Relaxed crystal structures

CoIrGa (P4/mmm), relaxed in PBEsol:
{"group": "P4/mmm", "cell": {"a": 2.85, "c": 9.3}, "sites": [["Co", "1a", 0, 0, 0], ["Ir", "2h", 0.5, 0.5, 0.1744], ["Ga", "2g", 0, 0, 0.347], ["Co", "1d", 0.5, 0.5, 0.5]]}
